Relaxed crystal structures

CaZrV2O8 (I-4), relaxed in r2SCAN:
{"group": "I-4", "cell": {"a": 4.942, "c": 11.004}, "sites": [["Ca", "2a", 0, 0, 0], ["Zr", "2d", 0, 0.5, 0.75], ["V", "2b", 0, 0, 0.5], ["V", "2c", 0, 0.5, 0.25], ["O", "8g", 0.1648, 0.7601, 0.176], ["O", "8g", 0.8613, 0.7454, 0.5871]]}
